Relaxed structures: amorphous SiO2/HfO2 with an oxide layer of 75% Bi and 25% Th

Each slab has the added oxide between SiO2 below and HfO2 above. Learned potentials melted, quenched and relaxed it. DFT then relaxed only its middle, for up to 12 steps.

A slab (Bi6Hf24O109Si24Th2), relaxed in r2SCAN:
165
Lattice="10.5 0 0 0 10.5 0 0 0 30" pbc="T T F"
O 1.498 8.148 5.339
O 9.318 9.075 5.441
O 4.139 8.991 5.468
O 6.758 9.815 5.708
O 3.448 6.298 5.758
Si 2.994 7.885 5.942
Si 0.307 8.926 6.13
O 0.81 10.486 6.233
Si 5.265 9.789 6.394
Si 8.231 9.89 6.367
O 5.073 0.924 6.569
O 8.931 0.849 6.758
O 4.364 3.748 6.799
O 0.397 2.699 7.011
Si 3.603 5.219 7.019
Si 0.012 1.104 7.121
Si 4.455 2.186 7.406
O 2.082 4.79 7.45
O 2.825 8.132 7.549
O 10.45 8.149 7.548
O 2.952 1.601 7.604
O 5.263 8.869 7.772
O 8.076 9.159 7.8
Si 1.056 3.74 8.12
O 4.382 6.175 8.127
O 8.307 6.559 8.219
Si 4.171 7.804 8.408
Si 9.045 8.014 8.378
O 0.596 0.721 8.619
O 5.297 2.321 8.805
Si 2.056 1.378 8.937
O 6.665 4.502 8.92
O 10.365 4.466 8.926
O 1.801 2.929 9.329
Si 7.542 5.787 9.477
Si 6.416 3.081 9.681
O 7.888 2.395 9.887
O 3.454 7.832 9.897
O 9.401 8.386 9.923
O 2.752 0.56 10.112
O 0.883 6.511 10.102
Si 10.365 5.223 10.35
O 6.479 6.688 10.36
O 8.777 5.534 10.53
O 9.623 0.419 10.676
Si 2.074 7.438 10.687
O 1.322 8.999 10.965
Si 10.035 9.397 11.003
Si 8.452 1.48 11.14
O 5.639 3.226 11.085
Si 2.548 10.27 11.513
O 7.142 0.658 11.569
O 0.363 4.342 11.6
Si 6.374 6.682 12.02
O 2.444 6.736 12.065
O 3.921 9.75 12.053
O 9.159 2.431 12.274
O 1.547 0.47 12.546
Si 5.577 3.933 12.54
O 6.666 5.152 12.503
O 7.387 7.786 12.539
O 9.613 9.08 12.497
O 4.088 4.593 12.71
O 4.921 7.039 12.66
Si 10.277 3.489 12.877
Si 3.609 6.13 13.035
Bi 5.722 0.449 13.076
Si 8.313 8.746 13.467
O 5.978 2.808 13.628
O 1.038 2.722 13.66
Si 1.706 1.229 14.018
O 9.751 4.43 14.043
O 7.441 9.999 13.996
O 3.264 1.373 14.361
O 2.983 6.191 14.509
O 8.981 7.953 14.665
O 0.804 0.475 15.134
Bi 7.713 3.344 15.243
O 7.067 5.247 15.483
Bi 1.121 8.29 15.48
Th 1.175 4.402 15.886
O 0.293 6.408 16.076
Bi 4.403 1.495 16.425
Th 8.411 6.706 16.429
Bi 4.322 6.636 16.457
O 6.147 2.866 16.667
O 9.725 3.695 16.7
Bi 9.61 0.568 16.755
O 2.758 2.721 16.805
O 6.662 8.052 16.834
O 2.883 8.289 16.752
O 10.168 8.97 16.927
O 2.874 5.295 17.159
O 0.302 1.585 18.158
O 8.113 2.143 18.532
O 4.661 7.391 18.544
O 4.69 2.17 18.566
O 1.111 4.33 18.648
O 4.881 4.721 18.641
O 8.097 4.755 18.565
O 8.411 7.42 18.635
O 4.723 9.94 18.567
O 8.303 9.995 18.561
Hf 3.118 3.637 18.67
O 1.175 7.325 18.687
Hf 6.467 8.64 18.747
Hf 9.77 3.372 18.829
O 1.281 9.828 18.812
Hf 6.454 3.343 18.866
Hf 2.911 8.581 18.952
Hf 10.078 8.594 19.096
O 2.72 1.969 19.957
Hf 1.081 0.844 20.113
Hf 4.638 0.756 20.122
Hf 1.196 5.936 20.143
Hf 8.146 0.812 20.159
Hf 8.215 6.031 20.192
Hf 4.749 6.059 20.182
O 6.478 7.21 20.242
O 6.394 1.951 20.368
O 9.888 2.002 20.433
O 2.972 7.162 20.411
O 2.991 4.667 20.521
O 9.887 4.654 20.541
O 9.992 7.148 20.541
O 6.464 9.93 20.533
O 6.487 4.658 20.613
O 3.043 9.925 20.612
O 9.903 9.931 20.626
O 1.204 0.558 22.268
O 4.689 0.551 22.263
O 8.209 0.553 22.268
O 1.205 5.807 22.263
O 4.705 5.803 22.266
O 8.187 5.806 22.268
O 4.698 3.274 22.449
O 1.199 3.284 22.465
O 8.194 3.28 22.455
O 1.204 8.53 22.455
O 4.702 8.526 22.457
O 8.205 8.53 22.465
Hf 2.952 4.397 22.747
Hf 9.946 4.395 22.748
Hf 2.953 9.648 22.748
Hf 6.452 9.641 22.747
Hf 6.444 4.4 22.75
Hf 9.956 9.649 22.754
Hf 4.696 1.81 23.844
Hf 8.197 1.813 23.846
Hf 1.204 7.064 23.846
Hf 4.701 7.06 23.85
Hf 1.2 1.812 23.852
Hf 8.2 7.059 23.852
O 2.948 0.519 24.224
O 6.446 0.519 24.21
O 9.954 0.521 24.226
O 2.953 5.77 24.218
O 6.446 5.768 24.229
O 9.949 5.77 24.214
O 2.953 2.962 24.275
O 6.444 2.96 24.275
O 9.942 2.961 24.274
O 2.951 8.212 24.276
O 6.45 8.21 24.277
O 9.956 8.21 24.277

A slab (Bi6Hf24O109Si24Th2), relaxed in r2SCAN:
165
Lattice="10.5 0 0 0 10.5 0 0 0 30" pbc="T T F"
O 9.98 6.447 5.216
O 8.835 9.25 5.237
O 8.344 1.584 5.643
O 1.002 4.284 5.562
Si 9.176 7.733 5.854
O 4.013 0.08 6.018
O 3.7 4.014 5.98
O 8.813 4.104 5.958
O 7.734 7.048 6.047
O 5.351 8.254 6.01
O 2.123 1.965 6.083
Si 10.143 5.045 6.056
Si 8.335 0.041 6.166
O 6.27 3.27 6.228
Si 2.203 3.553 6.388
O 1.362 9.98 6.442
Si 7.845 2.907 6.479
O 6.756 10.362 6.505
O 5.545 5.747 6.598
Si 5.262 9.753 6.634
Si 2.582 0.539 6.67
Si 6.294 7.138 6.728
Si 5.084 4.227 6.796
O 10.095 8.07 7.151
O 9.394 0.018 7.421
Si 0.196 9.522 7.507
O 10.331 5.324 7.659
O 1.98 3.914 7.976
O 7.871 2.614 8.094
O 4.989 9.603 8.221
O 2.798 0.661 8.269
O 6.611 7.559 8.275
O 4.756 4.007 8.366
Si 0.583 4.335 8.706
O 10.26 2.956 8.878
O 0.914 9.46 8.955
Si 5.602 8.43 9.158
Si 8.759 2.712 9.452
Si 2.026 10.491 9.534
O 4.314 7.578 9.644
Si 4.771 4.15 9.977
O 0.84 5.134 10.064
O 1.225 1.095 10.406
O 9.039 1.38 10.38
O 5.986 5.143 10.364
O 6.428 8.97 10.426
O 8.219 3.839 10.471
O 3.394 4.802 10.48
O 2.943 9.645 10.532
O 5.017 2.73 10.768
Si 3.443 8.145 10.893
Si 2.066 5.513 11.058
O 2.225 7.139 11.122
Si 10.383 1.178 11.271
Si 7.31 4.947 11.28
O 8.097 6.32 11.456
O 5.295 0.304 11.822
Si 5.808 9.286 11.906
Si 4.745 1.783 12.078
O 4.485 8.337 12.132
O 10.145 10.469 12.395
O 0.06 2.276 12.528
O 1.734 5.035 12.525
Bi 8.777 7.976 12.522
O 3.234 1.886 12.565
O 6.826 4.462 12.752
O 6.965 9.021 12.979
O 5.711 2.203 13.381
Si 10.056 1.114 13.629
Th 2.23 3.433 13.876
Si 5.865 3.797 13.86
O 4.387 4.364 14.052
O 8.598 1.179 14.211
O 8.8 7.362 14.503
O 0.664 1.023 14.813
O 0.276 4.082 14.767
O 6.687 3.574 15.254
Th 6.85 1.049 15.525
O 7.107 9.423 16.008
O 2.212 9.897 16.058
Si 0.785 0.127 16.224
Hf 8.596 8.233 16.205
O 2.475 3.284 16.27
O 10.105 9.532 16.316
Bi 0.357 3.778 16.747
O 5.095 0.608 17.094
O 8.127 1.697 17.208
Bi 3.833 9.403 17.188
Bi 6.748 4.557 17.25
O 1.681 5.436 17.448
O 4.893 5.943 17.446
O 0.783 1.16 17.476
O 5.102 3.256 17.519
O 8.198 6.846 17.583
Hf 3.437 4.377 17.659
O 3.063 0.151 18.928
Bi 4.991 1.536 19.067
Hf 8.515 1.67 19.126
O 2.798 2.923 19.127
O 7.143 3.189 19.181
O 3.399 8.139 19.154
O 10.251 2.84 19.326
O 9.89 5.47 19.262
Bi 1.254 6.62 19.269
Hf 4.986 6.865 19.312
O 6.565 8.189 19.297
O 9.998 8.104 19.363
Hf 1.282 1.374 19.481
Hf 8.363 6.839 19.621
O 3.652 5.338 19.653
O 6.521 5.623 19.712
O 9.928 0.341 19.788
O 7.124 0.413 19.851
Hf 3.177 9.327 20.828
Hf 2.988 3.933 20.941
Hf 10.102 4.155 20.878
Hf 10.318 9.261 20.941
Hf 6.493 9.359 20.922
O 1.543 0.004 20.977
Hf 6.873 4.065 20.963
O 1.369 5.191 20.985
O 4.798 10.464 21.01
O 1.407 2.646 21.345
O 4.939 3.195 21.285
O 8.45 5.377 21.256
O 4.893 7.855 21.331
O 8.369 8.292 21.332
O 8.444 2.732 21.356
O 1.445 8.037 21.372
O 3.154 3.925 23.029
O 6.659 3.929 23.032
O 10.156 3.926 23.026
O 3.169 9.179 23.037
O 6.665 9.18 23.042
O 10.16 9.176 23.039
O 3.16 1.403 23.227
O 6.661 1.406 23.233
O 10.161 1.402 23.221
O 3.16 6.655 23.224
O 6.66 6.656 23.232
O 10.161 6.655 23.225
Hf 1.409 2.52 23.511
Hf 4.91 2.521 23.518
Hf 8.412 2.521 23.514
Hf 1.411 7.771 23.519
Hf 4.912 7.772 23.523
Hf 8.412 7.775 23.524
Hf 3.157 5.185 24.611
Hf 6.659 5.186 24.616
Hf 10.158 5.184 24.609
Hf 3.162 10.437 24.618
Hf 6.662 10.438 24.623
Hf 10.163 10.439 24.616
O 1.409 1.089 25.042
O 4.909 1.088 25.047
O 8.415 1.089 25.044
O 1.407 3.896 24.98
O 4.908 3.895 24.985
O 8.409 3.897 24.983
O 1.409 6.335 25.04
O 4.906 6.335 25.047
O 8.411 6.336 25.044
O 1.414 9.146 24.988
O 4.912 9.148 24.993
O 8.412 9.148 24.996

A slab (Bi6Hf24O109Si24Th2), relaxed in r2SCAN:
165
Lattice="10.5 0 0 0 10.5 0 0 0 30" pbc="T T F"
O 6.786 10.088 5.472
O 1.712 0.873 5.6
O 9.535 0.22 5.677
O 4.285 0.281 5.665
O 4.627 8.132 5.731
O 7.779 2.079 6.031
O 3.583 2.873 6.024
O 4.343 5.45 5.979
O 2.183 6.984 6.046
Si 5.308 9.598 6.082
Si 8.001 0.454 6.21
Si 3.167 1.306 6.233
Si 0.483 0.132 6.412
Si 3.774 6.914 6.443
O 9.868 6.897 6.356
O 8.024 4.979 6.623
O 0.832 9.074 6.685
Si 4.42 4.039 6.806
Si 0.841 7.464 6.834
Si 7.532 3.424 6.955
O 5.934 3.531 7.013
Si 8.569 6.41 7.245
O 7.524 7.674 7.487
O 5.565 9.463 7.679
O 7.997 10.326 7.739
O 3.092 1.121 7.838
O 0.487 0.898 7.858
O 3.866 6.94 8.087
Si 7.041 9.083 8.241
O 8.294 2.97 8.306
O 3.903 4.361 8.321
O 1.005 6.893 8.358
Si 1.804 0.98 8.803
O 9.058 6.115 8.756
Si 3.947 5.738 9.194
Si 10.34 6.726 9.477
O 1.489 2.332 9.669
Si 7.66 2.849 9.811
O 5.509 5.758 9.842
O 7.219 9.035 9.804
O 6.101 2.353 9.937
O 2.003 10.278 9.933
O 9.844 8.127 10.145
O 8.56 1.677 10.543
O 7.687 4.301 10.53
O 0.231 5.627 10.548
O 3.076 5.964 10.546
Si 8.34 8.345 10.747
O 4.037 0.911 10.812
Si 6.726 5.582 10.939
O 7.707 6.895 10.965
Si 5.418 1.601 11.236
Si 1.503 2.644 11.247
Si 2.73 0.143 11.379
O 2.775 3.61 11.522
O 6.47 0.401 11.581
Si 8.061 0.657 11.698
O 8.617 9.585 11.828
O 0.201 3.411 11.866
Si 0.126 5.038 12.028
Si 2.909 5.171 11.963
O 1.722 1.255 12.065
O 6.257 5.364 12.449
O 3.093 9.563 12.531
O 5.247 2.475 12.563
O 1.503 5.557 12.698
O 9.426 5.517 12.94
O 8.324 1.28 13.162
O 3.869 5.205 13.261
O 7.685 7.481 13.479
O 5.399 8.936 13.799
Si 3.855 9.426 14.024
Bi 6.735 2.857 14.077
Si 8.791 6.451 14.115
Bi 5.763 6.58 14.202
Th 7.74 9.631 14.443
Bi 2.985 3.655 14.547
O 3.699 0.36 14.811
O 9.78 7.378 14.946
O 7.834 5.448 14.961
O 3.206 8.297 15.006
O 6.481 0.951 15.124
Bi 10.142 1.886 15.075
O 9.468 10.49 15.445
O 4.842 3.194 15.451
O 8.506 3.014 15.852
O 2.917 4.955 16.097
O 7.545 8.294 16.202
Bi 4.867 0.967 16.476
O 5.934 5.704 16.582
O 0.898 1.839 16.739
Hf 7.9 4.659 16.909
O 1.024 8.339 16.926
O 9.768 5.548 17.015
Hf 9.668 7.732 16.999
Hf 2.959 8.393 16.987
O 5.001 9.158 17.193
Hf 4.528 4.562 17.298
O 6.269 3.393 17.671
O 3.344 2.821 18.058
O 3.344 6.703 18.099
Hf 6.738 8.418 18.075
O 2.802 10.211 18.131
O 8.784 9.204 18.199
O 7.77 6.59 18.323
Bi 0.954 5.346 18.448
Hf 1.461 1.264 18.472
O 8.55 3.462 18.657
O 10.378 7.173 18.986
O 6.637 10.239 19.114
O 1.139 3.07 19.381
O 10.218 0.915 19.468
O 4.898 4.67 19.466
Hf 6.622 3.287 19.636
O 5.414 7.91 19.644
Th 4.39 10.163 19.925
Hf 8.535 10.247 19.873
O 5.13 1.978 20.04
Hf 3.375 3.18 20.021
Hf 9.726 2.97 20.146
Hf 8.819 6.507 20.063
Hf 3.922 6.684 20.067
O 10.19 4.949 20.208
O 2.624 1.286 20.476
O 7.906 1.694 20.537
O 2.909 8.367 20.528
O 7.554 4.873 20.613
O 2.612 5.043 20.561
O 8.062 8.382 20.592
O 3.836 3.179 22.203
O 9.087 3.175 22.199
O 3.836 6.678 22.201
O 9.085 6.674 22.2
O 3.836 10.176 22.202
O 9.085 10.174 22.2
O 1.307 3.175 22.398
O 6.558 3.174 22.397
O 1.308 6.677 22.397
O 6.557 6.674 22.395
O 1.308 10.177 22.397
O 6.556 10.175 22.395
Hf 2.42 1.426 22.686
Hf 7.67 1.425 22.682
Hf 2.421 4.928 22.686
Hf 7.671 4.925 22.682
Hf 2.422 8.427 22.685
Hf 7.67 8.425 22.682
Hf 5.085 3.175 23.787
Hf 10.333 3.174 23.786
Hf 5.084 6.674 23.786
Hf 10.333 6.674 23.785
Hf 5.084 10.174 23.787
Hf 10.334 10.174 23.786
O 0.978 1.424 24.21
O 3.787 1.428 24.16
O 6.229 1.424 24.208
O 9.036 1.427 24.157
O 0.977 4.925 24.208
O 3.787 4.931 24.162
O 6.229 4.924 24.208
O 9.036 4.926 24.158
O 0.978 8.425 24.209
O 3.787 8.428 24.161
O 6.23 8.424 24.205
O 9.036 8.425 24.157

A slab (Bi6Hf24O109Si24Th2), relaxed in r2SCAN:
165
Lattice="10.5 0 0 0 10.5 0 0 0 29" pbc="T T F"
O 10.209 9.089 5.034
O 7.659 10.104 5.025
O 9.969 1.146 5.122
O 5.818 1.536 5.139
O 5.078 9.391 5.099
O 4.571 6.675 5.215
O 2.568 8.235 5.235
O 1.618 2.688 5.385
Si 6.171 0 5.601
O 4.926 4.071 5.586
O 2.42 5.132 5.626
Si 9.177 10.267 5.555
Si 4.148 8.184 5.689
Si 1.2 8.951 5.749
O 7.561 3.459 5.774
O 1.77 10.483 5.761
Si 0.911 1.338 5.891
Si 6.017 2.934 5.979
Si 4.015 5.354 6.004
Si 1.333 4.062 6.22
O 10.188 4.301 6.226
Si 8.727 3.839 6.863
O 0.701 8.116 7.053
O 6.209 0.022 7.231
O 9.097 10.41 7.195
O 4.386 8.223 7.312
O 0.667 1.459 7.49
O 5.759 2.565 7.549
O 4.184 5.686 7.613
O 1.819 3.884 7.741
O 8.077 5.046 7.724
O 8.884 2.545 7.837
Si 9.695 1.157 8.081
Si 5.887 1.155 8.34
Si 4.749 7.035 8.372
O 6.361 6.863 8.582
Si 0.97 7.788 8.588
O 4.308 1.073 8.857
Si 7.459 5.737 9.018
O 2.257 8.625 9.11
O 0.891 6.3 9.164
Si 1.766 3.683 9.35
O 10.189 8.529 9.338
O 9.581 0.652 9.603
O 6.728 0.862 9.682
O 1.957 2.1 9.696
O 8.831 6.234 9.727
O 4.045 7.126 9.793
O 0.279 4.102 9.986
O 6.893 4.579 9.989
Si 3.318 1.293 10.104
O 5.103 9.24 10.08
O 2.986 4.423 10.169
Si 10.273 5.671 10.189
Si 9.479 9.606 10.25
Si 3.475 8.643 10.287
O 7.905 9.262 10.485
Si 6.438 9.989 10.566
O 2.947 10.362 10.777
O 4.018 2.273 11.238
Si 3.829 3.892 11.467
Si 6.907 4.451 11.621
O 10.287 9.957 11.619
O 10.245 6.02 11.774
O 2.908 8.149 11.769
O 5.273 4.504 11.891
Bi 9.687 1.852 11.98
O 6.158 10.347 12.114
O 7.704 3.175 12.194
O 7.552 5.835 12.23
O 1.334 1.613 12.81
O 2.944 4.085 12.825
Si 8.995 6.321 12.848
Bi 1.62 9.796 12.771
O 8.962 7.894 13.219
O 8.79 0.739 13.47
Si 5.367 10.271 13.502
O 4.249 0.934 13.633
Bi 3.66 6.872 13.556
Hf 2.902 2.333 13.858
O 4.61 8.88 13.944
O 9.25 5.336 14.114
O 1.848 7.525 14.389
Hf 8.679 9.257 14.684
O 6.515 10.397 14.662
O 0.325 9.877 14.914
Bi 7.718 1.977 14.993
O 1.993 1.543 15.468
O 3.939 3.388 15.525
Bi 0.022 4.835 15.64
O 4.669 6.381 15.587
O 7.251 8.03 15.564
O 9.771 2.829 15.651
O 9.635 7.851 16.011
O 8.71 0.417 16.073
Hf 1.067 8.356 16.093
Th 5.251 8.946 16.345
Hf 0.16 1.072 16.536
O 6.776 3.478 16.746
Hf 5.106 4.823 16.727
O 2.963 8.43 16.769
O 4.556 0.484 16.864
Hf 3.413 2.037 16.963
O 9.157 5.417 17.104
Hf 8.156 7.336 17.31
O 1.254 6.567 17.642
O 0.516 9.819 17.565
O 6.739 5.884 17.656
O 1.568 2.284 17.809
O 7.136 9.05 17.86
O 4.432 3.291 18.131
Hf 7.835 4.232 18.247
O 9.656 1.532 18.409
O 4.142 5.786 18.365
Hf 3.006 7.407 18.492
O 4.497 8.717 18.755
O 9.491 7.571 18.96
O 9.631 4.241 19.338
Hf 0.278 6.037 19.425
Hf 0.524 2.626 19.513
Th 9.73 9.96 19.537
Hf 6.178 9.343 19.631
O 6.715 4.18 19.893
O 7.422 0.385 20.031
O 1.638 4.334 19.972
Bi 4.543 4.307 20.013
O 1.715 7.496 20.023
O 1.086 0.738 20.087
O 7.024 7.75 20.144
O 0.347 2.455 21.68
O 5.597 2.457 21.684
O 0.352 5.958 21.683
O 5.6 5.955 21.684
O 0.349 9.459 21.683
O 5.6 9.458 21.685
O 2.875 2.457 21.882
O 8.126 2.456 21.88
O 2.879 5.955 21.881
O 8.128 5.956 21.878
O 2.878 9.457 21.881
O 8.127 9.456 21.887
Hf 1.764 0.705 22.166
Hf 7.015 0.706 22.17
Hf 1.765 4.206 22.167
Hf 7.014 4.206 22.167
Hf 1.766 7.706 22.167
Hf 7.016 7.706 22.169
Hf 4.35 2.456 23.272
Hf 9.601 2.455 23.268
Hf 4.352 5.954 23.27
Hf 9.601 5.955 23.268
Hf 4.352 9.456 23.27
Hf 9.604 9.455 23.271
O 0.4 0.707 23.64
O 5.648 0.708 23.642
O 0.397 4.205 23.638
O 5.647 4.205 23.641
O 0.399 7.707 23.639
O 5.649 7.704 23.641
O 3.207 0.706 23.693
O 8.458 0.708 23.695
O 3.205 4.207 23.696
O 8.456 4.206 23.691
O 3.208 7.707 23.692
O 8.458 7.703 23.695

A slab (Bi6Hf24O109Si24Th2), relaxed in r2SCAN:
165
Lattice="10.5 0 0 0 10.5 0 0 0 30" pbc="T T F"
O 7.376 3.233 5.144
O 6.539 0.26 5.552
Si 7.037 1.801 5.929
O 9.09 5.178 6.044
O 6.461 5.6 6.098
Si 7.638 4.477 6.185
O 8.537 1.467 6.457
O 10.352 9.984 6.513
O 4.227 7.091 6.558
O 6.605 8.215 6.616
O 0.634 2.072 6.737
O 5.668 2.308 6.669
O 10.481 7.232 6.772
Si 6.073 9.755 6.768
Si 5.798 6.813 6.927
O 4.453 9.65 6.905
Si 9.944 0.983 7.043
O 2.06 8.692 7.039
O 3.15 3.108 7.134
O 0.946 4.693 7.146
Si 10.15 5.696 7.169
Si 0.469 8.68 7.289
Si 3.575 8.362 7.375
Si 1.544 3.213 7.475
O 7.687 3.846 7.683
Si 4.573 2.698 7.795
O 6.627 10.364 8.184
O 5.784 6.479 8.534
O 9.738 0.863 8.644
O 5.279 3.87 8.709
O 9.519 5.755 8.663
O 4.537 1.378 8.751
O 0.088 8.867 8.871
O 3.736 7.984 8.964
O 1.504 2.949 9.063
Si 6.876 3.673 9.067
Si 5.978 0.838 9.316
O 7.006 2.114 9.443
Si 9.832 10.033 9.648
Si 4.864 7.114 9.765
O 7.572 4.675 10.144
Si 9.113 5.23 10.1
O 8.674 9.111 10.413
O 10.079 4.023 10.467
Si 1.025 3.35 10.596
O 4.11 5.965 10.602
O 5.923 0.378 10.832
O 5.683 8.061 10.806
O 0.212 0.08 10.867
O 9.498 6.481 11.001
O 2.221 4.229 11.203
Si 9.051 7.923 11.518
O 8.449 1.199 11.714
O 0.617 2.288 11.814
Si 3.492 5.066 11.791
Si 10.058 1.053 11.973
Si 6.917 0.713 12.104
O 4.639 4.051 12.326
Si 6.279 8.271 12.335
O 7.732 7.528 12.35
O 10.278 8.441 12.427
O 6.752 9.772 12.813
O 6.322 1.86 13.054
O 2.985 5.939 13.051
O 10.114 0.367 13.456
Bi 4.34 2.371 13.5
O 5.399 7.587 13.459
Si 0.012 9.27 13.784
O 1.474 9.457 14.414
Bi 6.451 5.995 14.554
Si 2.948 5.783 14.672
O 9.005 5.776 14.894
O 9.592 8.521 14.911
O 2.652 4.192 15.113
O 5.116 3.042 15.262
O 1.799 6.74 15.268
Bi 1.267 1.425 15.354
O 4.412 5.956 15.427
Si 8.883 7.179 15.641
O 7.286 7.478 15.843
Bi 7.327 2.841 16.067
O 10.479 2.748 16.399
Bi 0.664 4.866 16.445
O 0.054 0.16 16.481
Th 1.178 8.643 16.613
Bi 4.668 9.929 16.645
O 2.986 0.789 16.707
O 6.403 4.645 16.673
O 6.298 1.204 16.91
Hf 4.391 4.282 16.851
O 9.852 7.12 16.987
O 3.248 8.348 17.207
O 2.728 5.281 17.526
O 8.025 2.715 18.331
O 4.503 2.805 18.429
Th 10.024 1.371 18.506
O 0.42 4.971 18.606
O 4.749 0.077 18.71
O 1.452 2.569 18.692
O 4.93 5.405 18.7
O 8.096 0.119 18.802
Hf 3.262 6.831 18.811
O 1.24 7.585 18.8
O 5.054 7.923 18.768
O 1.429 10.351 18.75
O 8.177 5.394 18.89
O 8.184 7.912 18.861
Hf 6.507 1.383 18.953
Hf 2.986 1.369 19.073
Hf 9.845 6.661 19.153
Hf 6.596 6.709 19.276
Hf 1.188 3.994 20.234
O 6.411 2.899 20.342
O 9.909 2.886 20.315
Hf 4.656 4.045 20.275
Hf 8.211 3.981 20.274
O 3.097 8.139 20.442
Hf 1.272 9.158 20.361
Hf 4.831 9.242 20.374
Hf 8.283 9.315 20.351
O 2.92 5.417 20.509
O 3.037 2.839 20.564
O 10.006 8.116 20.589
O 10.026 0.111 20.688
O 6.425 0.192 20.727
O 3.049 0.167 20.754
O 6.43 5.395 20.812
O 9.982 5.407 20.824
O 6.538 8.118 20.766
O 1.234 4.27 22.424
O 4.728 4.271 22.423
O 8.231 4.276 22.418
O 1.229 9.522 22.421
O 4.737 9.523 22.419
O 8.227 9.524 22.422
O 1.23 1.546 22.621
O 4.734 1.547 22.615
O 8.231 1.551 22.606
O 1.234 6.796 22.617
O 4.731 6.798 22.613
O 8.23 6.799 22.614
Hf 2.981 0.434 22.904
Hf 6.483 0.431 22.904
Hf 9.979 0.434 22.905
Hf 2.982 5.681 22.909
Hf 6.48 5.683 22.904
Hf 9.981 5.685 22.904
Hf 1.231 3.019 24.009
Hf 4.733 3.016 24.006
Hf 8.231 3.018 24
Hf 1.231 8.268 24.004
Hf 4.732 8.268 24.004
Hf 8.23 8.268 24.005
O 2.983 1.868 24.432
O 6.485 1.867 24.429
O 9.976 1.87 24.431
O 2.981 4.309 24.383
O 6.479 4.308 24.374
O 9.979 4.311 24.376
O 2.983 7.12 24.432
O 6.48 7.117 24.431
O 9.981 7.119 24.43
O 2.981 9.561 24.373
O 6.48 9.56 24.38
O 9.976 9.561 24.377
